Relaxed structures from a DFT study of an O vacancy in a stack of monoclinic HfO2(010) between TiN(001) electrodes with 7.5 more O per nm²

They can include metastable forms and reference structures, such as a clean host or a free molecule. Learned potentials proposed many of the starting structures, and made any amorphous part.

A periodic cell (Hf56N60O127Ti60), relaxed in r2SCAN:
303
Lattice="10.59 0 0 3.6134 10.0883 0 0.1705 -0.6816 30.7804" pbc="T T T"
Ti 1.581 4.239 0.069
Ti 3.906 5.966 0.082
Ti 12.773 8.486 0.054
Ti 3.3 1.713 0.175
N 10.105 4.802 0.216
N 8.315 7.231 0.163
N 9.574 0.388 0.344
N 1.232 2.159 0.321
N 7.624 3.075 0.328
N 3.606 3.847 0.299
N 5.966 5.453 0.256
N 12.447 6.375 0.265
N 4.271 7.983 0.343
N 10.718 8.885 0.257
N 5.32 1.416 0.358
N 6.595 9.707 0.352
Ti 8.333 7.219 2.107
Ti 7.711 3.004 2.247
Ti 10.038 4.714 2.158
Ti 9.467 0.49 2.314
N 7.407 0.905 2.262
Ti 5.363 1.327 2.338
Ti 1.189 2.17 2.33
N 12.113 4.274 2.272
N 8.034 5.134 2.297
Ti 5.998 5.529 2.282
N 3.917 5.945 2.307
Ti 12.421 6.372 2.32
N 12.759 8.464 2.328
Ti 10.67 8.898 2.269
Ti 6.613 9.676 2.338
N 0.939 0.044 2.363
N 3.281 1.739 2.351
N 9.754 2.605 2.389
N 5.656 3.433 2.388
Ti 3.629 3.849 2.369
N 10.368 6.794 2.376
N 6.309 7.605 2.386
Ti 4.265 8.036 2.367
N 8.653 9.292 2.362
Ti 12.094 4.284 4.428
Ti 0.917 0.062 4.491
N 9.455 0.485 4.463
Ti 7.403 0.901 4.476
N 5.348 1.32 4.482
Ti 3.295 1.745 4.457
N 1.223 2.17 4.46
Ti 9.745 2.621 4.462
N 7.714 3.017 4.485
Ti 5.68 3.435 4.495
N 3.594 3.847 4.469
N 10.07 4.695 4.453
Ti 8.048 5.102 4.486
N 5.989 5.517 4.47
Ti 3.914 5.946 4.48
N 12.428 6.375 4.474
Ti 10.368 6.789 4.46
N 8.346 7.197 4.496
Ti 6.322 7.607 4.527
N 4.231 8.047 4.475
Ti 12.736 8.459 4.453
N 10.702 8.875 4.459
Ti 8.669 9.275 4.483
N 6.603 9.724 4.483
N 0.932 0.068 6.601
Ti 9.441 0.478 6.598
Ti 5.335 1.313 6.63
N 3.272 1.76 6.58
Ti 1.211 2.22 6.598
N 9.763 2.6 6.582
N 5.658 3.425 6.623
Ti 3.564 3.85 6.574
N 12.105 4.289 6.568
N 8.049 5.096 6.572
Ti 5.998 5.514 6.623
N 3.91 5.947 6.644
Ti 4.197 8.049 6.58
N 12.762 8.462 6.562
N 8.662 9.29 6.555
Ti 6.639 9.731 6.613
N 7.395 0.899 6.688
Ti 7.745 2.992 6.674
Ti 12.414 6.363 6.655
N 10.384 6.758 6.657
N 6.301 7.621 6.676
Ti 10.705 8.891 6.688
Ti 10.08 4.672 6.838
Ti 8.381 7.179 6.765
N 9.485 0.402 8.597
N 5.216 1.417 8.604
N 1.223 2.19 8.595
N 3.555 3.903 8.603
N 4.22 8.052 8.647
N 10.794 8.82 8.611
N 6.595 9.743 8.625
N 7.701 3.001 8.693
N 5.975 5.513 8.679
N 12.452 6.442 8.688
N 8.313 7.092 8.726
Ti 0.914 0.102 8.754
N 10.093 4.655 8.783
Ti 3.913 5.923 8.823
Ti 6.258 7.644 8.827
Ti 5.644 3.401 8.884
Ti 7.478 0.831 9.01
Ti 3.204 1.885 9.17
Ti 12.813 8.405 9.233
Ti 10.372 6.884 9.26
Ti 12.155 4.06 9.429
Ti 9.675 2.577 9.482
Ti 7.995 5.081 9.534
Ti 8.369 9.782 9.621
O 1.11 0.409 10.542
O 6.432 0.361 10.497
O 8.653 1.253 10.637
O 2.74 3.019 10.687
O 5.58 3.266 10.682
O 3.778 0.795 10.792
O 10.887 3.052 10.821
O 3.919 5.848 10.831
O 11.339 7.806 10.789
O 6.093 7.905 10.813
O 9.331 6.17 10.873
O 8.604 3.714 11.003
O 11.956 5.257 10.972
O 13.674 8.392 11.029
O 6.911 5.498 11.063
O 8.572 8.593 11.127
Hf 4.855 9.089 11.848
Hf 5.175 4.742 11.941
Hf 10.27 4.686 11.941
Hf 12.871 6.721 12.005
Hf 10.281 9.157 12.004
Hf 7.607 7.047 12.133
Hf 2.975 1.897 12.343
Hf 8.301 2.112 12.373
O 6.808 0.85 13.049
O 1.467 0.719 13.133
O 4.413 3.251 13.266
O 11.373 5.848 13.302
O 6.127 5.919 13.316
O 11.708 8.291 13.344
O 9.741 3.274 13.449
O 3.476 5.714 13.448
O 6.404 8.389 13.403
O 1.827 3.202 13.515
O 7.072 3.342 13.513
O 8.773 5.768 13.49
O 3.768 8.252 13.465
O 9.082 8.303 13.53
O 4.138 0.795 13.694
O 9.359 0.81 13.673
Hf 11.017 1.926 14.437
Hf 5.709 1.956 14.403
Hf 4.99 6.964 14.532
Hf 10.285 6.985 14.517
Hf 13.03 9.126 14.665
Hf 3.052 4.208 14.829
Hf 8.359 4.261 14.881
Hf 7.614 9.247 14.866
O 5.75 0.256 15.635
O 4.714 5.291 15.664
O 10 5.355 15.715
O 10.706 0.297 15.772
O 4.283 2.837 15.936
O 6.958 2.813 16.014
O 1.625 2.856 16.001
O 9.565 2.871 16.029
O 3.522 7.844 16.018
O 6.154 7.909 15.977
O 11.498 8.272 15.951
O 8.788 7.864 16.088
O 12.653 5.405 16.207
O 2.953 0.279 16.27
O 7.373 5.329 16.292
Hf 5.7 4.224 17.028
Hf 11.044 4.262 17.045
Hf 4.904 9.291 17.058
Hf 10.078 9.226 17.155
Hf 3.043 1.966 17.458
Hf 7.477 6.984 17.518
Hf 12.82 7.037 17.495
Hf 8.352 2.193 17.58
O 6.764 0.913 18.101
O 1.391 0.894 18.22
O 5.783 5.929 18.203
O 11.11 5.991 18.188
O 4.482 3.328 18.498
O 3.635 8.408 18.536
O 1.835 3.373 18.59
O 7.13 3.407 18.641
O 9.773 3.416 18.558
O 6.279 8.395 18.603
O 8.907 8.381 18.584
O 11.571 8.438 18.578
O 9.31 0.905 18.825
O 4.051 0.862 18.87
O 3.152 5.944 18.907
O 8.449 5.94 18.953
Hf 5.696 1.955 19.645
Hf 11.002 1.976 19.643
Hf 4.853 7.022 19.656
Hf 10.162 7.008 19.682
Hf 3.101 4.233 20.081
Hf 7.544 9.277 20.096
Hf 12.852 9.302 20.077
Hf 8.391 4.271 20.156
O 5.673 0.247 20.742
O 10.942 0.267 20.757
O 4.797 5.309 20.789
O 10.101 5.319 20.815
O 1.676 2.849 21.106
O 4.325 2.825 21.139
O 6.954 2.862 21.122
O 6.12 7.893 21.117
O 11.431 7.899 21.103
O 9.612 2.84 21.164
O 3.476 7.914 21.194
O 8.774 7.907 21.201
O 3.004 0.267 21.518
O 8.294 0.28 21.502
O 7.435 5.333 21.543
O 12.749 5.31 21.503
Hf 5.747 4.244 22.25
Hf 11.06 4.217 22.245
Hf 4.909 9.283 22.26
Hf 10.215 9.283 22.265
Hf 3.056 1.959 22.675
Hf 8.338 1.961 22.687
Hf 7.519 7.049 22.705
Hf 12.825 7.013 22.686
O 1.327 0.91 23.363
O 6.615 0.903 23.384
O 11.168 5.9 23.431
O 5.86 5.921 23.468
O 1.823 3.342 23.744
O 4.474 3.358 23.665
O 9.767 3.36 23.663
O 6.31 8.436 23.724
O 8.96 8.412 23.733
O 11.608 8.406 23.725
O 7.104 3.345 23.756
O 3.664 8.408 23.76
O 8.545 5.933 24.025
O 3.972 0.919 24.135
O 9.256 0.893 24.116
O 3.24 5.935 24.051
Hf 10.957 1.979 24.847
Hf 10.189 7.007 24.829
Hf 5.665 1.989 24.883
Hf 4.888 7.047 24.869
Hf 3.041 4.236 25.196
Hf 8.312 4.272 25.201
Hf 7.515 9.317 25.329
Hf 12.835 9.278 25.321
O 10.811 0.345 26.039
O 5.538 0.332 26.113
O 9.535 2.952 26.215
O 11.473 7.898 26.222
O 6.116 8.018 26.209
O 1.622 2.819 26.313
O 6.905 2.885 26.319
O 4.291 2.998 26.262
O 4.497 5.546 26.28
O 9.819 5.495 26.251
O 8.809 7.945 26.3
O 12.464 5.277 26.407
O 7.195 5.364 26.428
O 3.527 7.977 26.448
O 8.127 0.293 26.67
O 2.856 0.391 26.67
Hf 10.241 9.125 27.341
Hf 4.96 9.308 27.384
Hf 10.984 4.167 27.558
Hf 5.704 4.446 27.643
Hf 8.311 2.073 27.692
Hf 3.17 2.125 27.82
Hf 2.818 6.46 27.763
Hf 8.304 6.519 27.777
O 10.026 2.623 28.605
O 4.934 2.814 28.707
O 11.672 5.713 28.657
O 6.608 5.935 28.743
O 9.964 7.498 28.74
O 1.924 3.302 28.903
O 7.258 3.408 28.913
O 9.255 5.044 28.855
O 4.066 5.349 28.892
O 7.684 8.148 28.917
O 0.602 0.327 28.958
O 13.018 7.936 29.047
O 5.249 8.197 29.047
O 6.32 -0.146 29.114
O 3.311 0.751 29.196
O 8.538 0.774 29.217
Ti 10.206 1.442 30.097
Ti 10.587 6.136 30.169
Ti 8.903 8.621 30.244
Ti 6.422 7.129 30.27
Ti 8.211 4.335 30.441
Ti 5.776 2.811 30.474
Ti 4.792 9.326 30.564
Ti 7.502 0.286 30.699

A periodic cell (Hf56N60O127Ti60, net moment 1 μB), relaxed in r2SCAN:
303
Lattice="10.59 0 0 3.6134 10.0883 0 0.1705 -0.6816 30.7804" pbc="T T T"
Ti 1.582 4.239 0.048
Ti 12.765 8.485 0.048
Ti 3.899 5.969 0.063
Ti 3.297 1.715 0.17
N 10.099 4.821 0.216
N 5.961 5.47 0.249
N 8.304 7.231 0.161
N 9.582 0.378 0.341
N 1.23 2.161 0.321
N 7.595 3.086 0.333
N 3.599 3.85 0.3
N 12.443 6.373 0.265
N 4.268 7.979 0.343
N 10.715 8.885 0.257
N 5.314 1.421 0.357
N 6.59 9.702 0.351
Ti 10.031 4.716 2.145
Ti 8.328 7.22 2.105
Ti 7.702 3.008 2.241
Ti 9.462 0.492 2.304
N 7.401 0.908 2.26
Ti 5.355 1.329 2.337
Ti 1.184 2.172 2.322
N 12.105 4.275 2.274
N 8.027 5.137 2.298
Ti 5.99 5.533 2.284
N 3.91 5.945 2.309
Ti 12.416 6.373 2.318
N 12.753 8.464 2.327
Ti 10.666 8.9 2.264
Ti 6.606 9.677 2.334
N 0.935 0.044 2.365
N 3.274 1.741 2.352
N 9.747 2.607 2.391
N 5.647 3.438 2.39
Ti 3.622 3.854 2.369
N 10.361 6.796 2.38
N 6.304 7.607 2.387
Ti 4.256 8.036 2.368
N 8.647 9.294 2.365
Ti 12.085 4.285 4.432
Ti 0.911 0.065 4.489
N 9.448 0.486 4.462
Ti 7.395 0.904 4.476
N 5.341 1.323 4.485
Ti 3.288 1.745 4.459
N 1.216 2.172 4.46
Ti 9.738 2.622 4.462
N 7.707 3.019 4.486
Ti 5.673 3.436 4.494
N 3.586 3.849 4.469
N 10.063 4.697 4.455
Ti 8.041 5.105 4.487
N 5.982 5.52 4.473
Ti 3.907 5.948 4.478
N 12.421 6.376 4.473
Ti 10.36 6.791 4.46
N 8.339 7.2 4.494
Ti 6.317 7.61 4.52
N 4.225 8.048 4.477
Ti 12.729 8.462 4.453
N 10.696 8.877 4.459
Ti 8.663 9.277 4.484
N 6.596 9.726 4.485
N 0.925 0.069 6.599
Ti 9.436 0.479 6.602
Ti 5.326 1.316 6.644
N 3.263 1.764 6.579
Ti 1.204 2.222 6.608
N 9.755 2.602 6.581
N 5.65 3.431 6.622
Ti 3.559 3.857 6.574
N 12.097 4.291 6.564
N 8.042 5.098 6.568
Ti 5.988 5.521 6.627
N 3.903 5.951 6.642
Ti 4.19 8.046 6.58
N 12.757 8.459 6.556
N 8.655 9.29 6.554
Ti 6.628 9.729 6.624
N 7.387 0.901 6.69
Ti 7.735 2.996 6.682
Ti 12.412 6.363 6.656
N 10.376 6.759 6.652
N 6.296 7.623 6.677
Ti 10.7 8.889 6.699
Ti 10.072 4.676 6.838
Ti 8.372 7.182 6.79
N 9.477 0.393 8.594
N 5.195 1.434 8.607
N 1.216 2.199 8.597
N 3.543 3.914 8.605
N 4.213 8.05 8.649
N 10.816 8.809 8.606
N 6.582 9.743 8.627
N 7.689 3.008 8.691
N 5.963 5.522 8.683
N 12.443 6.426 8.696
N 8.303 7.074 8.727
Ti 0.901 0.098 8.769
N 10.093 4.665 8.785
Ti 5.637 3.41 8.896
Ti 3.909 5.924 8.858
Ti 6.236 7.654 8.873
Ti 7.483 0.833 9.013
Ti 3.174 1.923 9.171
Ti 10.37 6.879 9.278
Ti 12.804 8.396 9.251
Ti 12.142 4.11 9.449
Ti 9.675 2.603 9.497
Ti 7.987 5.094 9.559
Ti 8.334 9.819 9.67
O 6.431 0.345 10.482
O 1.079 0.397 10.537
O 8.644 1.277 10.623
O 2.729 3.036 10.688
O 5.569 3.287 10.684
O 3.753 0.82 10.797
O 10.887 3.078 10.822
O 3.918 5.86 10.832
O 11.327 7.813 10.794
O 6.067 7.925 10.819
O 9.326 6.18 10.872
O 8.606 3.728 10.992
O 11.956 5.284 10.992
O 13.658 8.4 11.033
O 6.904 5.516 11.072
O 8.554 8.599 11.123
Hf 4.827 9.106 11.896
Hf 10.263 4.707 11.964
Hf 5.169 4.761 11.97
Hf 10.27 9.155 12.023
Hf 12.862 6.758 12.062
Hf 7.594 7.06 12.171
Hf 2.977 1.93 12.368
Hf 8.304 2.114 12.384
O 6.799 0.858 13.028
O 1.469 0.749 13.101
O 4.421 3.262 13.274
O 11.368 5.866 13.312
O 6.109 5.953 13.321
O 9.739 3.284 13.437
O 3.476 5.71 13.447
O 11.689 8.324 13.361
O 6.377 8.415 13.403
O 1.83 3.224 13.522
O 7.071 3.347 13.495
O 8.756 5.752 13.478
O 3.714 8.271 13.489
O 9.055 8.289 13.514
O 4.127 0.807 13.695
O 9.364 0.821 13.657
Hf 11.016 1.934 14.436
Hf 5.716 1.962 14.408
Hf 4.955 6.992 14.549
Hf 10.263 6.98 14.539
Hf 12.957 9.184 14.766
Hf 3.06 4.207 14.861
Hf 8.358 4.242 14.899
Hf 7.611 9.257 14.884
O 5.745 0.25 15.602
O 10.838 0.271 15.69
O 4.717 5.303 15.672
O 10.001 5.329 15.71
O 4.292 2.836 15.945
O 11.482 8.091 15.941
O 1.637 2.843 16.003
O 6.95 2.832 15.99
O 9.575 2.84 16.005
O 3.507 7.865 16.041
O 6.155 7.91 15.974
O 8.796 7.872 16.072
O 12.669 5.372 16.232
O 3.003 0.266 16.316
O 7.381 5.343 16.286
Hf 5.722 4.228 17.04
Hf 11.035 4.232 17.054
Hf 4.917 9.287 17.069
Hf 10.163 9.265 17.107
Hf 3.048 1.968 17.471
Hf 8.341 2.054 17.521
Hf 7.505 7.002 17.511
Hf 12.819 7.014 17.502
O 6.68 0.913 18.149
O 1.368 0.9 18.201
O 5.807 5.932 18.209
O 11.114 5.96 18.194
O 4.48 3.339 18.504
O 9.771 3.366 18.535
O 1.834 3.366 18.602
O 7.133 3.368 18.615
O 3.656 8.397 18.552
O 6.301 8.396 18.603
O 8.944 8.4 18.567
O 11.597 8.412 18.587
O 4.008 0.89 18.927
O 9.295 0.884 18.884
O 3.165 5.935 18.92
O 8.461 5.938 18.941
Hf 5.698 1.962 19.645
Hf 10.996 1.966 19.643
Hf 4.872 7.012 19.653
Hf 10.17 7.009 19.661
Hf 3.104 4.225 20.082
Hf 8.397 4.242 20.11
Hf 7.567 9.275 20.088
Hf 12.867 9.278 20.083
O 5.68 0.248 20.759
O 0.373 0.25 20.762
O 4.806 5.303 20.794
O 10.107 5.303 20.796
O 1.676 2.837 21.116
O 6.963 2.849 21.123
O 6.139 7.882 21.116
O 11.441 7.883 21.111
O 4.323 2.832 21.16
O 9.613 2.832 21.163
O 3.495 7.897 21.21
O 8.791 7.895 21.199
O 3.021 0.248 21.538
O 8.313 0.256 21.525
O 7.448 5.312 21.527
O 12.754 5.299 21.512
Hf 5.756 4.235 22.237
Hf 11.056 4.216 22.228
Hf 4.924 9.272 22.253
Hf 10.223 9.275 22.253
Hf 3.06 1.952 22.668
Hf 8.346 1.952 22.677
Hf 7.532 7.032 22.683
Hf 12.832 7.006 22.682
O 1.334 0.896 23.37
O 6.625 0.893 23.39
O 11.175 5.889 23.435
O 5.874 5.907 23.467
O 4.485 3.353 23.676
O 9.775 3.351 23.663
O 6.323 8.416 23.725
O 8.969 8.405 23.733
O 11.617 8.394 23.737
O 1.827 3.331 23.751
O 7.112 3.332 23.759
O 3.675 8.402 23.77
O 8.56 5.925 24.02
O 3.98 0.916 24.141
O 9.261 0.891 24.127
O 3.253 5.928 24.053
Hf 10.966 1.968 24.835
Hf 10.201 7.004 24.819
Hf 5.675 1.978 24.868
Hf 4.903 7.036 24.854
Hf 3.05 4.227 25.181
Hf 8.323 4.265 25.183
Hf 7.53 9.304 25.312
Hf 12.848 9.271 25.316
O 10.824 0.337 26.043
O 5.551 0.322 26.111
O 9.539 2.95 26.218
O 11.485 7.888 26.232
O 6.132 8.005 26.208
O 1.625 2.807 26.322
O 6.903 2.879 26.324
O 4.298 3.002 26.271
O 4.499 5.546 26.286
O 9.823 5.492 26.256
O 8.82 7.939 26.298
O 12.467 5.264 26.403
O 7.198 5.353 26.415
O 3.538 7.97 26.449
O 8.14 0.286 26.681
O 2.872 0.38 26.668
Hf 10.249 9.118 27.335
Hf 4.978 9.29 27.365
Hf 10.984 4.162 27.538
Hf 5.706 4.426 27.616
Hf 8.311 2.071 27.682
Hf 2.818 6.456 27.745
Hf 3.171 2.116 27.804
Hf 8.301 6.51 27.758
O 10.028 2.622 28.606
O 4.932 2.811 28.71
O 11.67 5.703 28.653
O 6.604 5.925 28.728
O 9.958 7.49 28.741
O 0.613 0.31 28.948
O 1.926 3.293 28.907
O 7.258 3.404 28.913
O 9.248 5.041 28.853
O 4.057 5.347 28.895
O 7.678 8.137 28.909
O 13.011 7.927 29.045
O 5.249 8.184 29.045
O 6.318 -0.157 29.116
O 3.311 0.75 29.197
O 8.53 0.785 29.229
Ti 10.227 1.411 30.059
Ti 10.583 6.129 30.153
Ti 8.892 8.611 30.231
Ti 6.424 7.095 30.261
Ti 8.203 4.339 30.432
Ti 5.771 2.82 30.469
Ti 4.804 9.297 30.561
Ti 7.485 0.289 30.699

A periodic cell (Hf56N60O127Ti60), relaxed in HSE06:
303
Lattice="10.59 0 0 3.6134 10.0883 0 0.1705 -0.6816 30.7804" pbc="T T T"
Ti 1.626 4.252 0.094
Ti 3.919 5.955 0.124
Ti 12.748 8.478 0.085
Ti 3.293 1.741 0.212
N 8.305 7.264 0.187
N 1.223 2.157 0.346
N 3.589 3.853 0.322
N 10.098 4.877 0.251
N 5.977 5.502 0.264
N 12.439 6.39 0.294
N 10.721 8.87 0.287
N 9.612 0.362 0.366
N 5.305 1.417 0.383
N 7.554 3.115 0.368
N 4.279 7.992 0.375
N 6.576 9.699 0.383
Ti 10.005 4.732 2.125
Ti 8.328 7.24 2.119
N 7.399 0.918 2.241
Ti 9.469 0.502 2.291
Ti 7.677 2.994 2.294
N 12.098 4.291 2.276
N 8.029 5.157 2.315
Ti 5.99 5.58 2.338
N 3.911 5.951 2.307
Ti 12.425 6.364 2.345
N 12.753 8.468 2.346
Ti 10.669 8.936 2.289
N 0.933 0.052 2.379
Ti 5.346 1.318 2.354
N 3.27 1.753 2.366
Ti 1.177 2.184 2.356
N 9.748 2.615 2.404
N 5.636 3.446 2.401
Ti 3.653 3.866 2.422
N 10.359 6.795 2.413
N 6.307 7.614 2.392
Ti 4.249 8.037 2.401
N 8.646 9.304 2.388
Ti 6.601 9.662 2.374
Ti 12.065 4.271 4.431
Ti 0.905 0.094 4.489
N 9.444 0.491 4.455
Ti 7.391 0.906 4.473
N 5.344 1.331 4.487
Ti 3.303 1.742 4.467
N 1.211 2.176 4.46
Ti 9.728 2.642 4.454
N 7.707 3.038 4.483
Ti 5.675 3.445 4.494
N 3.579 3.85 4.472
N 10.064 4.701 4.451
Ti 8.046 5.111 4.484
N 5.985 5.521 4.47
Ti 3.898 5.948 4.474
N 12.417 6.39 4.475
Ti 10.363 6.801 4.455
N 8.337 7.207 4.496
Ti 6.329 7.633 4.533
N 4.227 8.059 4.48
Ti 12.723 8.474 4.452
N 10.696 8.871 4.459
Ti 8.667 9.265 4.491
N 6.598 9.74 4.481
Ti 3.579 3.867 6.533
N 8.043 5.112 6.542
Ti 4.159 8.058 6.546
N 12.759 8.477 6.539
N 8.655 9.295 6.542
N 0.925 0.075 6.588
Ti 9.436 0.501 6.595
Ti 5.327 1.31 6.624
N 3.265 1.769 6.586
Ti 1.2 2.246 6.554
N 9.759 2.606 6.554
Ti 7.721 2.981 6.642
N 5.648 3.43 6.606
N 12.093 4.303 6.559
Ti 5.979 5.552 6.595
N 3.9 5.958 6.643
Ti 12.407 6.348 6.636
N 10.372 6.756 6.649
Ti 6.631 9.713 6.573
N 7.387 0.906 6.695
N 6.3 7.631 6.671
Ti 10.718 8.92 6.652
Ti 10.067 4.669 6.848
Ti 8.398 7.168 6.797
N 9.474 0.419 8.568
N 5.228 1.421 8.585
N 1.192 2.192 8.575
N 3.555 3.916 8.583
N 5.947 5.524 8.644
N 4.226 8.056 8.614
N 10.833 8.805 8.578
N 6.576 9.749 8.606
Ti 0.929 0.155 8.723
N 7.696 3.018 8.662
N 12.441 6.502 8.654
N 8.304 7.047 8.694
N 10.064 4.643 8.761
Ti 3.912 5.878 8.785
Ti 6.202 7.698 8.796
Ti 5.615 3.399 8.856
Ti 7.47 0.824 8.972
Ti 3.204 1.885 9.098
Ti 10.419 6.906 9.226
Ti 12.843 8.407 9.182
Ti 1.567 3.976 9.422
Ti 9.64 2.588 9.458
Ti 7.986 5.103 9.499
Ti 8.333 9.841 9.643
O 6.431 0.331 10.446
O 1.075 0.398 10.509
O 8.622 1.275 10.593
O 5.574 3.278 10.643
O 2.728 3.007 10.661
O 3.761 0.807 10.776
O 10.861 3.047 10.784
O 3.901 5.834 10.795
O 9.319 6.174 10.825
O 11.329 7.806 10.766
O 6.085 7.914 10.782
O 11.932 5.256 10.914
O 8.594 3.72 10.976
O 6.908 5.508 11.015
O 13.669 8.374 10.989
O 8.561 8.602 11.099
Hf 4.84 9.092 11.818
Hf 10.253 4.693 11.893
Hf 5.171 4.75 11.9
Hf 12.858 6.704 11.954
Hf 10.275 9.152 11.977
Hf 7.601 7.052 12.096
Hf 2.975 1.914 12.331
Hf 8.306 2.117 12.348
O 6.803 0.857 13.005
O 1.464 0.732 13.099
O 4.425 3.259 13.245
O 6.12 5.929 13.269
O 11.362 5.855 13.252
O 11.698 8.295 13.33
O 9.749 3.277 13.425
O 3.473 5.722 13.426
O 3.769 8.259 13.444
O 6.402 8.389 13.384
O 1.841 3.198 13.518
O 7.092 3.327 13.513
O 8.772 5.771 13.471
O 9.075 8.299 13.503
O 4.137 0.806 13.686
O 9.357 0.816 13.662
Hf 11.02 1.926 14.422
Hf 5.717 1.952 14.388
Hf 4.994 6.967 14.504
Hf 10.283 6.979 14.484
Hf 13.033 9.125 14.644
Hf 3.068 4.215 14.817
Hf 7.617 9.247 14.846
Hf 8.376 4.259 14.867
O 5.761 0.25 15.613
O 4.732 5.29 15.639
O 10.716 0.292 15.749
O 10.018 5.352 15.691
O 4.294 2.843 15.927
O 11.506 8.273 15.942
O 6.968 2.815 16.01
O 1.634 2.859 15.996
O 9.573 2.876 16.024
O 3.528 7.849 16.003
O 6.16 7.909 15.961
O 8.79 7.871 16.075
O 12.667 5.4 16.206
O 2.962 0.273 16.267
O 7.386 5.322 16.287
Hf 5.708 4.225 17.018
Hf 11.055 4.264 17.039
Hf 4.912 9.29 17.048
Hf 10.081 9.222 17.143
Hf 3.047 1.963 17.449
Hf 7.481 6.981 17.507
Hf 12.826 7.036 17.487
Hf 8.357 2.193 17.577
O 6.773 0.91 18.088
O 1.396 0.893 18.211
O 5.79 5.929 18.193
O 11.118 5.991 18.18
O 4.49 3.319 18.492
O 3.64 8.399 18.529
O 1.842 3.363 18.592
O 7.137 3.397 18.642
O 9.781 3.408 18.556
O 6.285 8.386 18.597
O 8.913 8.372 18.577
O 11.575 8.431 18.575
O 9.316 0.907 18.831
O 4.058 0.861 18.872
O 3.158 5.944 18.91
O 8.456 5.939 18.955
Hf 5.699 1.949 19.645
Hf 11.008 1.969 19.645
Hf 4.858 7.015 19.655
Hf 10.166 7.002 19.681
Hf 3.108 4.232 20.082
Hf 7.552 9.275 20.095
Hf 12.86 9.299 20.077
Hf 8.401 4.269 20.157
O 5.68 0.24 20.74
O 10.949 0.259 20.756
O 4.804 5.301 20.787
O 10.107 5.313 20.817
O 1.683 2.849 21.112
O 4.331 2.825 21.143
O 6.963 2.859 21.126
O 6.127 7.894 21.115
O 11.437 7.9 21.105
O 9.619 2.843 21.173
O 3.482 7.915 21.2
O 8.78 7.907 21.205
O 3.009 0.259 21.527
O 8.304 0.271 21.515
O 12.754 5.3 21.514
O 7.439 5.323 21.551
Hf 5.754 4.236 22.256
Hf 11.067 4.212 22.257
Hf 4.918 9.276 22.267
Hf 10.225 9.278 22.271
Hf 3.06 1.951 22.684
Hf 8.345 1.952 22.699
Hf 7.524 7.038 22.71
Hf 12.828 7.005 22.695
O 1.332 0.905 23.37
O 6.623 0.9 23.387
O 11.17 5.896 23.438
O 5.861 5.915 23.469
O 4.48 3.345 23.675
O 9.777 3.342 23.68
O 6.315 8.422 23.728
O 8.966 8.398 23.74
O 11.614 8.395 23.736
O 1.829 3.33 23.763
O 7.111 3.336 23.768
O 3.668 8.391 23.772
O 8.544 5.926 24.047
O 3.237 5.926 24.073
O 3.978 0.913 24.152
O 9.256 0.89 24.151
Hf 10.189 7.001 24.843
Hf 5.674 1.981 24.897
Hf 10.967 1.964 24.869
Hf 4.886 7.027 24.877
Hf 3.05 4.225 25.22
Hf 8.323 4.26 25.222
Hf 7.531 9.309 25.336
Hf 12.845 9.271 25.345
O 10.841 0.315 26.05
O 5.564 0.312 26.112
O 11.47 7.903 26.227
O 6.124 8.006 26.205
O 1.634 2.805 26.336
O 6.926 2.862 26.329
O 9.552 2.947 26.25
O 4.304 2.985 26.283
O 4.507 5.527 26.292
O 9.826 5.486 26.27
O 8.817 7.937 26.32
O 7.211 5.339 26.464
O 12.48 5.254 26.453
O 3.534 7.956 26.478
O 8.158 0.273 26.736
O 2.884 0.364 26.71
Hf 10.25 9.114 27.371
Hf 4.99 9.267 27.395
Hf 10.993 4.156 27.587
Hf 8.318 2.072 27.728
Hf 5.711 4.439 27.677
Hf 3.182 2.117 27.85
Hf 2.822 6.443 27.807
Hf 8.324 6.504 27.801
O 10.044 2.609 28.643
O 4.931 2.822 28.746
O 11.664 5.704 28.694
O 6.621 5.943 28.763
O 9.963 7.492 28.764
O 1.932 3.299 28.93
O 7.265 3.418 28.919
O 9.254 5.04 28.901
O 4.084 5.352 28.922
O 0.625 0.283 28.973
O 7.698 8.138 28.95
O 6.329 -0.161 29.15
O 13.019 7.915 29.09
O 5.28 8.185 29.088
O 3.311 0.766 29.244
O 8.527 0.821 29.302
Ti 10.275 1.37 30.056
Ti 10.575 6.094 30.195
Ti 8.911 8.602 30.24
Ti 6.439 7.076 30.307
Ti 5.716 2.835 30.537
Ti 8.125 4.315 30.478
Ti 4.836 9.259 30.611
Ti 7.448 0.357 30.755
